Relaxed point defects in Ga2S3 (P61)

Each is one defect in a periodic cell, named by the atoms that it adds and removes. Nearby atoms may have rearranged, and its site needn't be the most stable one. Unless it was free, the lattice is the bulk crystal's, which may come from another functional.

Cr in place of one Ga atom (CrGa35S54, charge -2, atomic moments summing to 3.8 μB), relaxed in r2SCAN:
90
Lattice="9.7198 5.6117 0 0 11.2234 0 0 0 18.1397" pbc="T T T"
Ga 2.212 7.469 0.004
S 7.467 9.304 0.638
S 4.224 3.713 0.658
S 1.015 5.624 0.701
S 7.503 5.604 0.716
S 0.983 9.331 0.668
S 4.26 11.223 0.711
S 0.999 1.926 0.831
S 4.248 7.542 0.835
S 7.493 13.095 0.811
Ga 4.298 3.564 2.97
Ga 1.079 5.632 3.039
Ga 7.589 5.624 3.039
Ga 1.071 9.169 2.977
Ga 7.532 9.165 2.966
Ga 4.352 11.231 3.041
S 2.125 3.689 3.726
S 5.355 5.513 3.687
S 5.362 9.292 3.732
S 2.109 11.13 3.67
S 8.574 11.128 3.654
S 8.614 14.898 3.741
S 2.102 7.422 3.819
S 8.567 7.423 3.832
S 5.327 13.045 3.83
Ga 5.523 5.536 6.016
Ga 8.707 11.032 6.004
Ga 2.283 11.16 5.997
Ga 2.131 3.798 6.067
Ga 5.48 9.438 6.091
Ga 8.614 14.997 6.077
S 1.105 1.819 6.671
S 4.374 7.429 6.698
S 7.608 13.017 6.697
S 4.341 3.687 6.756
S 7.56 5.549 6.834
S 1.067 5.587 6.762
S 1.105 9.313 6.756
S 7.571 9.324 6.819
S 4.312 11.184 6.811
Ga 1.061 1.99 9.017
Ga 4.48 7.541 9.02
Ga 7.706 13.132 9.005
Ga 4.234 3.755 9.087
Ga 1.026 9.399 9.09
S 8.621 7.416 9.648
S 2.233 7.5 9.724
S 5.481 13.116 9.741
S 2.163 3.735 9.828
S 5.446 5.601 9.8
S 5.28 9.439 9.758
S 8.728 11.245 9.802
S 2.181 11.276 9.757
S 8.679 14.929 9.852
Ga 7.455 9.295 10.193
Ga 2.246 7.701 12.028
Cr 8.748 7.498 12.085
Ga 2.181 11.259 12.091
Ga 8.69 11.386 12.113
Ga 5.42 13.271 12.058
Ga 5.41 5.506 12.155
S 7.54 9.539 12.533
S 4.455 11.267 12.739
S 1.286 1.966 12.838
S 7.572 5.538 12.815
S 1.193 5.743 12.77
S 4.419 7.514 12.802
S 7.613 13.302 12.818
S 4.274 3.751 12.859
S 1.223 9.433 12.911
Ga 7.385 5.641 15.042
Ga 4.216 11.297 15.028
Ga 1.157 1.753 15.064
Ga 0.989 5.694 15.069
Ga 4.354 7.405 15.108
Ga 7.594 13.05 15.112
S 2.123 3.8 15.793
S 2.144 7.549 15.827
S 8.648 7.481 15.771
S 5.377 9.401 15.764
S 8.629 11.222 15.799
S 5.393 13.143 15.817
S 8.608 15.005 15.828
S 5.399 5.697 16.018
S 2.245 11.298 16.007
Ga 1.999 3.672 18.077
Ga 8.699 7.446 18.079
Ga 5.255 9.283 18.07
Ga 5.446 13.069 18.133
Ga 8.48 14.875 18.113

Cr in place of one Ga atom (CrGa35S54, atomic moments summing to 2.6 μB), loosely relaxed in r2SCAN:
90
Lattice="9.7198 5.6117 0 0 11.2234 0 0 0 18.1397" pbc="T T T"
Ga 5.471 13.066 0.008
S 7.342 5.517 0.639
Cr 8.765 7.408 0.566
S 7.428 9.366 0.627
S 4.326 3.772 0.654
S 1.034 5.582 0.678
S 0.963 9.337 0.665
S 4.244 11.233 0.706
S 1.273 1.893 0.783
S 4.228 7.542 0.827
S 7.527 13.053 0.797
Ga 7.455 5.486 2.924
Ga 7.456 9.269 2.899
Ga 4.275 3.542 2.952
Ga 1.106 5.612 2.994
Ga 1.047 9.149 2.959
Ga 4.33 11.244 3.016
S 8.712 7.38 3.069
S 2.1 3.662 3.734
S 5.291 5.526 3.703
S 2.104 11.106 3.69
S 8.592 11.127 3.691
S 8.582 14.864 3.726
S 5.343 9.273 3.761
S 2.049 7.406 3.855
S 5.298 13.037 3.861
Ga 5.511 5.529 6.018
Ga 2.285 11.13 6
Ga 8.773 11.142 6.003
Ga 8.616 15.03 6.043
Ga 2.147 3.796 6.055
Ga 5.374 9.419 6.09
S 1.121 1.806 6.708
S 7.599 5.655 6.702
S 4.357 7.422 6.734
S 7.588 9.288 6.734
S 7.598 13.04 6.711
S 4.351 3.692 6.785
S 1.093 9.301 6.757
S 1.072 5.534 6.88
S 4.301 11.166 6.882
Ga 1.224 1.944 9.028
Ga 7.702 13.167 9.028
Ga 4.268 3.765 9.118
Ga 4.473 7.55 9.051
Ga 1.015 9.384 9.085
Ga 7.515 9.361 9.076
S 2.241 7.512 9.732
S 5.483 13.104 9.733
S 5.486 5.611 9.801
S 8.726 7.502 9.757
S 2.211 11.227 9.802
S 8.7 11.222 9.78
S 2.211 3.705 9.905
S 5.465 9.334 9.88
S 8.671 14.962 9.862
Ga 2.175 7.672 12.042
Ga 5.415 13.275 12.047
Ga 5.406 5.603 12.148
Ga 8.657 7.68 12.081
Ga 2.116 11.215 12.134
Ga 8.609 11.209 12.11
S 1.128 5.71 12.741
S 4.355 7.556 12.796
S 4.363 11.317 12.754
S 7.597 13.168 12.794
S 1.092 1.919 12.89
S 4.384 3.8 12.896
S 7.619 5.753 12.854
S 1.137 9.404 12.918
S 7.631 9.422 12.946
Ga 0.948 5.706 15.053
Ga 4.325 7.445 15.117
Ga 4.193 11.315 15.064
Ga 7.578 13.05 15.116
Ga 1.053 1.802 15.235
Ga 7.458 5.798 15.201
S 2.149 3.82 15.726
S 2.121 7.554 15.818
S 5.359 9.421 15.765
S 5.376 13.154 15.826
S 8.581 15.034 15.777
S 5.369 5.679 15.902
S 8.644 11.291 15.91
S 2.195 11.281 15.966
S 8.701 7.459 16.203
Ga 2.127 3.695 18.016
Ga 2.192 7.474 18.135
Ga 5.233 9.288 18.069
Ga 8.457 14.861 18.074

Cr in place of one Ga atom (CrGa35S54, charge +2, atomic moments summing to 1.2 μB), loosely relaxed in r2SCAN:
90
Lattice="9.7198 5.6117 0 0 11.2234 0 0 0 18.1397" pbc="T T T"
Ga 2.264 7.44 0.001
Cr 8.635 7.446 0.516
S 7.486 9.453 0.63
S 1.098 1.89 0.709
S 4.259 3.699 0.677
S 7.504 5.459 0.652
S 1.037 5.594 0.708
S 1.015 9.288 0.668
S 4.27 11.214 0.71
S 4.33 7.491 0.785
S 7.532 13.043 0.816
Ga 7.451 9.327 2.934
Ga 4.272 3.519 2.994
Ga 7.453 5.446 2.978
Ga 1.134 5.627 3.039
S 8.646 7.393 3.011
Ga 1.072 9.138 2.982
Ga 4.339 11.229 3.033
S 2.094 3.657 3.749
S 5.281 5.523 3.688
S 2.114 11.105 3.688
S 8.612 11.152 3.71
S 8.603 14.847 3.737
S 5.337 9.253 3.752
S 2.121 7.411 3.863
S 5.337 13.016 3.851
Ga 5.51 5.531 6.02
Ga 2.293 11.129 6.013
Ga 8.778 11.17 6.035
Ga 2.151 3.784 6.083
Ga 5.392 9.409 6.089
Ga 8.633 15.034 6.068
S 1.128 1.801 6.733
S 7.612 5.679 6.657
S 4.352 7.428 6.724
S 7.595 13.058 6.73
S 4.365 3.682 6.776
S 1.111 9.296 6.765
S 7.603 9.304 6.751
S 1.091 5.54 6.899
S 4.322 11.162 6.886
Ga 4.463 7.558 9.043
Ga 7.702 13.185 9.048
Ga 1.232 1.952 9.054
Ga 4.285 3.774 9.102
Ga 1.013 9.389 9.087
Ga 7.53 9.367 9.087
S 2.24 7.519 9.747
S 5.494 5.624 9.784
S 8.735 7.508 9.776
S 2.214 11.234 9.809
S 8.712 11.234 9.776
S 5.478 13.114 9.75
S 2.226 3.738 9.918
S 5.468 9.346 9.886
S 8.672 14.982 9.872
Ga 2.16 7.688 12.048
Ga 5.402 5.619 12.113
Ga 8.639 7.686 12.09
Ga 2.092 11.218 12.13
Ga 8.601 11.22 12.092
Ga 5.395 13.278 12.054
S 1.117 5.711 12.738
S 7.609 5.736 12.833
S 4.352 7.56 12.791
S 4.331 11.331 12.775
S 7.581 13.175 12.784
S 1.073 1.931 12.892
S 4.349 3.827 12.887
S 7.589 9.441 12.934
S 1.144 9.415 12.965
Ga 0.939 5.712 15.038
Ga 4.311 7.437 15.099
Ga 4.162 11.332 15.075
Ga 7.572 13.034 15.09
Ga 1.003 1.812 15.222
Ga 7.454 5.755 15.162
S 2.116 3.812 15.722
S 5.35 9.426 15.748
S 8.612 15.006 15.741
S 2.121 7.543 15.828
S 5.38 13.153 15.824
S 5.357 5.643 15.873
S 8.623 11.261 15.892
S 2.164 11.324 16.024
S 8.617 7.48 16.161
Ga 2.081 3.733 17.998
Ga 5.237 9.29 18.029
Ga 8.555 14.757 18.011
Ga 5.479 13.045 18.133

Ni in place of one Ga atom (Ga35NiS54, charge -1, atomic moments summing to 1.8 μB), loosely relaxed in r2SCAN:
90
Lattice="9.7198 5.6117 0 0 11.2234 0 0 0 18.1397" pbc="T T T"
S 4.217 3.715 0.652
S 1.009 5.619 0.695
S 7.494 5.613 0.702
S 0.969 9.327 0.657
S 7.454 9.317 0.662
S 4.258 11.233 0.707
S 0.996 1.935 0.849
S 4.234 7.54 0.839
S 7.485 13.131 0.825
Ga 4.299 3.558 2.959
Ga 1.104 5.627 3.012
Ga 7.587 5.621 3.016
Ga 1.067 9.161 2.962
Ga 7.537 9.155 2.966
Ga 4.352 11.242 3.024
S 2.124 3.683 3.728
S 5.356 5.512 3.672
S 5.364 9.296 3.74
S 2.119 11.118 3.673
S 8.597 11.114 3.677
S 8.608 14.898 3.727
S 2.084 7.419 3.84
S 8.56 7.414 3.845
S 5.326 13.042 3.837
Ga 5.548 5.517 5.99
Ga 2.305 11.126 5.989
Ga 8.775 11.11 5.999
Ga 2.161 3.778 6.055
Ga 5.416 9.396 6.071
Ga 8.642 15.005 6.053
S 1.145 1.791 6.69
S 4.365 3.683 6.748
S 4.381 7.405 6.701
S 7.627 13.014 6.702
S 1.087 5.531 6.842
S 1.123 9.288 6.75
S 7.609 9.274 6.755
S 4.331 11.151 6.84
S 7.572 5.532 6.851
Ga 1.193 1.938 9.027
Ga 4.483 7.54 9.028
Ga 7.736 13.139 9.027
Ga 4.286 3.755 9.083
Ga 7.566 9.281 9.115
Ga 1.046 9.364 9.083
S 2.256 7.481 9.726
S 5.514 13.114 9.744
S 5.483 5.603 9.775
S 8.759 7.454 9.76
S 5.471 9.33 9.83
S 2.235 11.214 9.766
S 8.702 11.201 9.797
S 2.234 3.702 9.867
S 8.708 14.927 9.87
Ga 2.165 7.648 12.041
Ga 5.439 5.59 12.119
Ni 8.661 7.793 12.064
Ga 2.127 11.225 12.1
Ga 8.56 11.188 12.132
Ga 5.411 13.282 12.06
S 7.626 5.801 12.741
S 4.384 11.298 12.743
S 1.095 1.906 12.78
S 1.103 5.692 12.75
S 4.345 7.53 12.797
S 7.607 13.206 12.783
S 4.372 3.811 12.893
S 1.165 9.404 12.905
S 7.518 9.435 12.914
Ga 1.103 1.79 15.043
Ga 7.393 5.72 14.999
Ga 4.176 11.313 15.039
Ga 0.937 5.702 15.052
Ga 4.321 7.421 15.103
Ga 7.571 13.059 15.093
S 2.099 3.809 15.764
S 2.119 7.547 15.816
S 8.631 7.519 15.814
S 5.334 9.42 15.772
S 5.372 13.152 15.81
S 8.573 15.049 15.772
S 8.632 11.311 15.922
S 5.402 5.707 15.964
S 2.183 11.322 15.974
Ga 1.995 3.665 18.058
Ga 2.204 7.468 18.127
Ga 8.696 7.455 18.111
Ga 5.236 9.281 18.071
Ga 5.449 13.076 18.12
Ga 8.468 14.887 18.065

Ni in place of one Ga atom (Ga35NiS54, charge +1, atomic moments summing to 1.8 μB), loosely relaxed in r2SCAN:
90
Lattice="9.7198 5.6117 0 0 11.2234 0 0 0 18.1397" pbc="T T T"
Ga 2.248 7.372 0.016
Ga 5.321 9.192 0.006
Ga 5.565 13.035 0.088
S 4.342 3.706 0.675
S 1.06 5.434 0.669
S 7.61 5.639 0.671
S 1.019 9.221 0.675
S 7.525 9.233 0.656
S 4.356 11.176 0.728
S 4.286 7.434 0.844
S 7.616 13.079 0.833
Ga 7.559 9.133 2.946
Ga 4.347 3.546 3.011
Ga 1.114 5.556 3.027
Ga 7.643 5.602 2.965
Ga 1.078 9.103 2.988
Ga 4.359 11.207 3.058
S 2.141 3.605 3.7
S 5.405 5.498 3.687
S 8.693 7.402 3.723
S 5.379 9.253 3.734
S 2.118 11.088 3.667
S 8.604 11.1 3.665
S 8.618 14.869 3.731
S 2.12 7.348 3.811
S 5.369 13.006 3.837
Ga 2.138 3.746 6.037
Ga 5.543 5.493 6.004
Ga 5.379 9.378 6.048
Ga 2.29 11.104 5.991
Ga 8.772 11.113 5.982
Ga 8.628 15 6.041
S 1.111 1.767 6.699
S 4.365 7.389 6.713
S 7.585 9.268 6.732
S 7.607 13.009 6.706
S 4.339 3.654 6.752
S 1.082 5.505 6.835
S 1.108 9.266 6.752
S 7.565 5.519 6.866
S 4.31 11.125 6.861
Ga 1.209 1.943 9.008
Ga 4.469 7.551 9.018
Ga 7.491 9.375 9.043
Ga 7.695 13.173 9.016
Ga 4.241 3.747 9.073
Ga 1.012 9.366 9.065
S 2.242 7.519 9.75
S 8.698 7.497 9.701
S 5.45 5.595 9.769
S 2.212 11.221 9.794
S 8.692 11.218 9.758
S 5.467 13.103 9.76
S 2.195 3.703 9.889
S 5.463 9.309 9.904
S 8.702 14.916 9.92
Ga 2.154 7.724 12.046
Ga 8.569 7.693 11.99
Ga 5.343 5.612 12.081
Ga 2.071 11.223 12.095
Ga 8.577 11.23 12.065
Ga 5.371 13.319 12.063
S 1.055 1.976 12.747
S 7.572 5.733 12.746
S 1.088 5.774 12.739
S 4.343 7.582 12.788
S 7.557 13.181 12.792
S 4.359 3.838 12.936
S 7.627 9.443 12.939
S 4.246 11.41 12.922
S 1.16 9.454 13.023
Ga 0.804 2.115 14.993
Ga 0.888 5.826 15.032
Ga 7.394 5.782 15.063
Ga 4.293 7.439 15.087
Ga 7.567 13.103 15.1
Ga 4.193 11.432 15.238
S 2.12 3.916 15.623
S 2.117 7.597 15.845
S 5.222 9.48 15.83
S 8.557 15.09 15.772
S 8.454 7.665 15.862
S 8.61 11.354 15.938
S 5.361 13.245 15.909
S 5.376 5.742 15.957
S 1.885 11.694 16.246
Ga 2.234 3.671 17.904
S 1.44 1.429 18.095
Ni 8.839 7.457 18.136
Ga 8.505 14.904 18.095

Ni in place of one Ga atom (Ga35NiS54, charge +3), loosely relaxed in r2SCAN:
90
Lattice="9.7198 5.6117 0 0 11.2234 0 0 0 18.1397" pbc="T T T"
Ga 2.222 7.326 0.018
S 1.361 1.374 0.065
Ga 5.513 13.01 0.075
Ni 8.702 7.42 0.29
S 7.48 9.333 0.535
S 7.484 5.499 0.566
S 4.295 3.657 0.704
S 1.046 5.412 0.723
S 4.331 7.345 0.715
S 1.035 9.198 0.682
S 4.319 11.155 0.758
S 7.588 13.035 0.829
S 8.911 7.401 2.57
Ga 7.571 9.302 2.831
Ga 7.593 5.451 2.864
Ga 4.366 3.525 3.044
Ga 1.144 9.1 3.001
Ga 1.195 5.566 3.062
Ga 4.422 11.174 3.095
S 5.428 5.519 3.686
S 5.472 9.197 3.745
S 2.192 11.07 3.696
S 8.682 11.108 3.71
S 8.686 14.869 3.741
S 2.184 3.611 3.771
S 2.24 7.359 3.791
S 5.464 12.99 3.811
Ga 5.567 5.548 6.04
Ga 2.322 11.12 6.033
Ga 2.188 3.782 6.11
Ga 5.436 9.384 6.094
Ga 8.808 11.156 6.059
Ga 8.658 15.041 6.089
S 1.154 1.799 6.739
S 7.667 5.696 6.682
S 4.37 7.428 6.732
S 7.627 13.057 6.743
S 4.401 3.696 6.792
S 1.142 9.283 6.777
S 7.643 9.288 6.758
S 4.381 11.177 6.825
S 1.141 5.575 6.859
Ga 1.216 1.962 9.065
Ga 4.259 3.772 9.121
Ga 4.45 7.577 9.057
Ga 1.004 9.384 9.097
Ga 7.504 9.372 9.085
Ga 7.692 13.182 9.073
S 5.466 5.629 9.798
S 2.221 7.525 9.773
S 8.703 7.506 9.767
S 2.204 11.236 9.833
S 8.697 11.225 9.795
S 5.454 13.119 9.799
S 2.201 3.74 9.933
S 5.45 9.362 9.895
S 8.668 14.979 9.897
Ga 5.35 5.638 12.109
Ga 2.126 7.718 12.069
Ga 8.559 7.707 12.055
Ga 2.029 11.224 12.131
Ga 8.552 11.22 12.1
Ga 5.332 13.327 12.1
S 1.065 5.753 12.765
S 7.559 5.752 12.839
S 4.325 7.6 12.789
S 7.524 13.179 12.804
S 1.011 1.965 12.854
S 4.206 11.42 12.946
S 4.335 3.872 12.977
S 7.61 9.447 13.024
S 1.136 9.445 13.051
Ga 0.85 5.798 15.046
Ga 0.721 2.07 15.109
Ga 4.221 7.458 15.072
Ga 7.507 13.06 15.088
Ga 7.368 5.761 15.151
Ga 4.095 11.425 15.248
S 2.045 3.873 15.687
S 8.546 15.037 15.745
S 5.166 9.475 15.803
S 5.282 5.692 15.91
S 2.055 7.582 15.857
S 5.31 13.221 15.912
S 8.58 11.361 16.006
S 8.4 7.618 16.133
S 1.808 11.65 16.34
Ga 2.161 3.612 17.962
Ga 8.559 14.805 18.033
Ga 5.249 9.208 18.091

Ni in place of one Ga atom (Ga35NiS54, charge -3), loosely relaxed in r2SCAN:
90
Lattice="9.7198 5.6117 0 0 11.2234 0 0 0 18.1397" pbc="T T T"
S 4.216 3.732 0.627
S 0.978 9.345 0.648
S 7.462 9.324 0.627
S 1.032 5.635 0.678
S 7.506 5.624 0.701
S 4.268 11.248 0.686
S 0.983 1.976 0.842
S 4.239 7.572 0.834
S 7.482 13.157 0.816
Ga 4.301 3.568 2.939
Ga 7.545 9.169 2.949
Ga 1.097 5.627 3.012
Ga 7.603 5.624 3.022
Ga 1.069 9.171 2.957
Ga 4.356 11.232 3.014
S 2.118 11.127 3.65
S 8.592 11.129 3.627
S 2.14 3.69 3.715
S 5.368 5.507 3.669
S 5.373 9.298 3.71
S 8.621 14.902 3.74
S 2.099 7.425 3.804
S 8.576 7.425 3.818
S 5.323 13.047 3.812
Ga 5.532 5.532 6.009
Ga 8.724 11.017 5.983
Ga 2.306 11.15 5.983
Ga 2.149 3.784 6.069
Ga 5.502 9.414 6.078
Ga 8.635 14.972 6.093
S 1.146 1.802 6.659
S 4.361 3.681 6.746
S 1.083 5.579 6.747
S 4.379 7.421 6.696
S 7.64 12.983 6.716
S 7.576 5.537 6.809
S 1.128 9.31 6.757
S 7.599 9.294 6.765
S 4.335 11.159 6.801
Ga 1.082 1.926 9.041
Ga 4.488 7.544 9.036
Ga 7.755 13.017 9.049
Ga 4.255 3.74 9.089
Ga 1.047 9.396 9.108
S 8.703 7.201 9.64
S 2.236 7.48 9.715
S 5.499 13.101 9.739
S 2.183 3.706 9.807
S 5.459 5.597 9.775
S 5.367 9.409 9.766
S 2.267 11.229 9.752
S 8.691 14.864 9.836
S 8.676 11.09 9.864
Ga 7.47 9.061 10.41
Ni 8.607 7.689 11.816
Ga 2.234 7.717 12.022
Ga 5.48 5.548 12.136
Ga 2.085 11.322 12.081
Ga 5.425 13.278 12.05
Ga 8.65 11.293 12.16
S 0.971 1.951 12.715
S 7.629 5.85 12.708
S 4.39 11.313 12.738
S 1.193 5.76 12.754
S 4.408 7.542 12.778
S 7.675 9.45 12.835
S 7.619 13.291 12.802
S 4.334 3.79 12.853
S 1.203 9.446 12.899
Ga 1.101 1.816 14.943
Ga 7.387 5.744 14.933
Ga 0.989 5.746 15.034
Ga 4.186 11.35 15.017
Ga 4.358 7.456 15.075
Ga 7.611 13.098 15.089
S 2.114 3.841 15.739
S 8.637 7.544 15.788
S 2.155 7.598 15.809
S 5.364 9.461 15.752
S 5.404 13.18 15.8
S 8.587 15.082 15.777
S 8.673 11.336 15.889
S 5.421 5.76 15.982
S 2.211 11.408 15.979
Ga 1.993 3.679 18.016
Ga 5.252 9.298 18.047
Ga 2.216 7.488 18.115
Ga 8.697 7.465 18.065
Ga 5.452 13.097 18.103
Ga 8.479 14.905 18.054

Ni in place of one Ga atom (Ga35NiS54, charge -2, atomic moments summing to 1 μB), loosely relaxed in r2SCAN:
90
Lattice="9.7198 5.6117 0 0 11.2234 0 0 0 18.1397" pbc="T T T"
S 4.228 3.74 0.646
S 7.461 9.344 0.644
S 1.021 5.641 0.68
S 7.504 5.642 0.688
S 0.977 9.35 0.651
S 4.268 11.249 0.687
S 0.993 1.96 0.823
S 4.251 7.556 0.821
S 7.502 13.151 0.794
Ga 4.302 3.573 2.956
Ga 1.089 5.638 3.015
Ga 7.599 5.637 3.014
Ga 1.066 9.175 2.962
Ga 7.54 9.183 2.968
Ga 4.354 11.24 3.015
S 8.59 11.146 3.633
S 2.129 3.694 3.704
S 5.367 5.52 3.668
S 5.358 9.302 3.704
S 2.116 11.134 3.65
S 8.61 14.907 3.721
S 2.106 7.429 3.799
S 8.579 7.432 3.813
S 5.333 13.049 3.809
Ga 2.142 3.788 6.046
Ga 5.54 5.535 6.002
Ga 8.709 11.006 5.985
Ga 2.295 11.143 5.975
Ga 5.506 9.429 6.065
Ga 8.62 14.978 6.069
S 1.129 1.804 6.65
S 4.354 3.684 6.734
S 4.391 7.426 6.685
S 1.109 9.302 6.745
S 7.632 12.986 6.705
S 7.578 5.538 6.822
S 1.064 5.562 6.755
S 7.59 9.283 6.783
S 4.321 11.153 6.8
Ga 1.125 1.96 9.002
Ga 4.488 7.516 9.009
Ga 7.745 13.044 9.019
Ga 4.257 3.725 9.068
Ga 1.039 9.371 9.08
S 8.699 7.343 9.628
S 2.244 7.474 9.713
S 2.218 11.235 9.748
S 5.504 13.096 9.74
S 2.202 3.706 9.844
S 5.459 5.576 9.781
S 5.325 9.384 9.79
S 8.696 11.121 9.842
S 8.701 14.856 9.859
Ga 7.445 9.136 10.352
Ni 8.712 7.566 11.873
Ga 2.223 7.71 12.014
Ga 5.424 13.273 12.047
Ga 5.425 5.55 12.125
Ga 2.124 11.28 12.075
Ga 8.696 11.325 12.133
S 7.589 5.796 12.742
S 7.628 9.461 12.691
S 4.404 11.302 12.734
S 1.108 1.941 12.776
S 1.197 5.74 12.769
S 4.392 7.54 12.786
S 7.624 13.26 12.802
S 4.345 3.779 12.882
S 1.202 9.438 12.9
Ga 1.133 1.812 15.012
Ga 7.392 5.751 14.981
Ga 4.186 11.346 15.021
Ga 0.99 5.739 15.063
Ga 4.342 7.458 15.09
Ga 7.591 13.101 15.101
S 2.123 3.838 15.767
S 8.646 7.547 15.782
S 2.139 7.595 15.821
S 5.357 9.455 15.754
S 5.39 13.175 15.809
S 8.592 15.085 15.771
S 8.65 11.314 15.856
S 5.412 5.751 15.972
S 2.21 11.364 15.985
Ga 2.006 3.691 18.056
Ga 2.214 7.49 18.131
Ga 8.693 7.494 18.078
Ga 5.253 9.3 18.059
Ga 5.453 13.099 18.121
Ga 8.478 14.925 18.06

Ni in place of one Ga atom (Ga35NiS54, atomic moments summing to 2.4 μB), loosely relaxed in r2SCAN:
90
Lattice="9.7198 5.6117 0 0 11.2234 0 0 0 18.1397" pbc="T T T"
Ga 2.212 7.468 0
S 0.859 1.889 0.66
S 4.196 3.705 0.652
S 0.99 5.619 0.707
S 7.57 5.687 0.685
S 0.989 9.33 0.661
S 7.471 9.303 0.688
S 4.269 11.225 0.71
S 4.258 7.503 0.811
S 7.497 13.166 0.818
Ga 4.297 3.56 2.966
Ga 1.092 5.636 3.031
Ga 7.597 5.645 2.991
Ga 1.065 9.165 2.966
Ga 7.541 9.161 2.979
Ga 4.349 11.249 3.031
S 2.105 3.668 3.706
S 5.357 5.516 3.661
S 5.354 9.294 3.732
S 2.11 11.137 3.669
S 8.581 11.136 3.681
S 8.603 14.908 3.72
S 2.088 7.423 3.84
S 5.324 13.047 3.848
S 8.561 7.426 3.874
Ga 2.142 3.777 6.035
Ga 5.538 5.506 5.972
Ga 5.388 9.393 6.047
Ga 2.299 11.116 5.982
Ga 8.775 11.119 5.988
Ga 8.629 15.009 6.035
S 1.131 1.785 6.695
S 4.345 3.669 6.741
S 4.373 7.398 6.701
S 1.11 9.28 6.749
S 7.615 13.014 6.7
S 7.588 9.282 6.752
S 1.08 5.522 6.853
S 7.546 5.51 6.874
S 4.314 11.134 6.865
Ga 1.244 1.939 9.005
Ga 4.482 7.541 9.01
Ga 7.726 13.156 9.01
Ga 4.279 3.745 9.064
Ga 1.037 9.359 9.069
Ga 7.516 9.36 9.07
S 2.261 7.493 9.729
S 8.742 7.49 9.72
S 5.506 13.101 9.728
S 5.473 5.596 9.769
S 2.236 11.212 9.765
S 8.715 11.206 9.776
S 2.235 3.696 9.884
S 5.476 9.298 9.896
S 8.717 14.912 9.899
Ga 2.194 7.677 12.037
Ga 8.661 7.655 12.026
Ga 5.423 13.274 12.038
Ga 5.374 5.582 12.091
Ga 2.146 11.203 12.083
Ga 8.629 11.199 12.097
S 7.615 5.692 12.721
S 1.129 1.932 12.776
S 1.142 5.717 12.752
S 4.373 7.54 12.799
S 4.37 11.317 12.764
S 7.606 13.149 12.794
S 4.395 3.788 12.914
S 1.18 9.416 12.935
S 7.662 9.399 12.931
Ga 7.433 5.721 15.032
Ga 1.085 1.843 15.087
Ga 0.943 5.723 15.06
Ga 4.346 7.432 15.122
Ga 4.185 11.331 15.077
Ga 7.576 13.051 15.114
S 2.117 3.833 15.761
S 8.63 7.525 15.811
S 2.141 7.552 15.819
S 5.347 9.434 15.783
S 5.376 13.17 15.823
S 8.59 15.044 15.762
S 5.414 5.679 15.916
S 8.644 11.31 15.938
S 2.174 11.368 15.993
Ni 8.582 7.528 18.05
Ga 1.976 3.688 18.063
Ga 5.264 9.273 18.098
Ga 5.455 13.077 18.136
Ga 8.478 14.938 18.073

Ni in place of one Ga atom (Ga35NiS54, charge +2, atomic moments summing to 0.9 μB), loosely relaxed in r2SCAN:
90
Lattice="9.7198 5.6117 0 0 11.2234 0 0 0 18.1397" pbc="T T T"
Ga 2.231 7.343 0.011
S 1.391 1.39 0.052
Ga 5.544 13.032 0.085
Ni 8.691 7.416 0.295
S 7.464 9.336 0.533
S 7.458 5.502 0.571
S 4.301 3.678 0.701
S 1.043 5.423 0.715
S 1.015 9.208 0.675
S 4.34 11.182 0.751
S 4.265 7.442 0.855
S 7.589 13.057 0.865
S 8.898 7.418 2.593
Ga 7.558 9.318 2.825
Ga 7.587 5.456 2.851
Ga 4.371 3.532 3.031
Ga 1.137 9.099 2.986
Ga 1.19 5.581 3.053
Ga 4.426 11.204 3.081
S 5.427 5.529 3.69
S 2.197 11.061 3.685
S 8.674 11.118 3.698
S 8.682 14.886 3.744
S 2.186 3.631 3.761
S 2.191 7.368 3.846
S 5.465 9.219 3.75
S 5.435 13.009 3.848
Ga 5.56 5.54 6.038
Ga 2.328 11.111 6.022
Ga 8.818 11.154 6.043
Ga 2.188 3.776 6.105
Ga 5.431 9.394 6.095
Ga 8.66 15.039 6.085
S 1.159 1.785 6.725
S 7.655 5.68 6.697
S 4.377 7.424 6.728
S 7.633 13.05 6.735
S 4.4 3.684 6.789
S 1.139 9.281 6.777
S 7.639 9.295 6.756
S 4.365 11.164 6.849
S 1.135 5.554 6.869
Ga 1.211 1.946 9.054
Ga 4.246 3.753 9.123
Ga 4.467 7.563 9.054
Ga 1.011 9.378 9.096
Ga 7.511 9.366 9.085
Ga 7.693 13.176 9.066
S 5.459 5.606 9.793
S 2.234 7.521 9.768
S 8.701 7.49 9.759
S 2.207 11.227 9.833
S 8.699 11.222 9.797
S 5.459 13.099 9.781
S 2.188 3.718 9.917
S 5.468 9.333 9.909
S 8.673 14.969 9.894
Ga 5.331 5.603 12.113
Ga 2.14 7.709 12.064
Ga 8.539 7.68 12.051
Ga 2.03 11.22 12.133
Ga 8.564 11.205 12.108
Ga 5.338 13.315 12.085
S 1 1.953 12.848
S 1.08 5.747 12.757
S 7.545 5.733 12.829
S 4.332 7.583 12.789
S 7.53 13.161 12.795
S 4.324 3.833 12.95
S 4.207 11.408 12.945
S 1.13 9.433 13.033
S 7.62 9.428 13.028
Ga 0.86 5.811 15.042
Ga 0.727 2.082 15.104
Ga 4.24 7.439 15.077
Ga 7.531 13.064 15.09
Ga 7.345 5.753 15.15
Ga 4.139 11.444 15.252
S 2.058 3.881 15.676
S 5.165 9.48 15.812
S 8.548 15.047 15.752
S 2.072 7.59 15.855
S 5.336 13.242 15.92
S 5.296 5.727 15.952
S 8.589 11.345 15.965
S 8.407 7.608 16.107
S 1.839 11.672 16.333
Ga 2.18 3.637 17.953
Ga 8.53 14.811 18.047
Ga 5.227 9.203 18.098
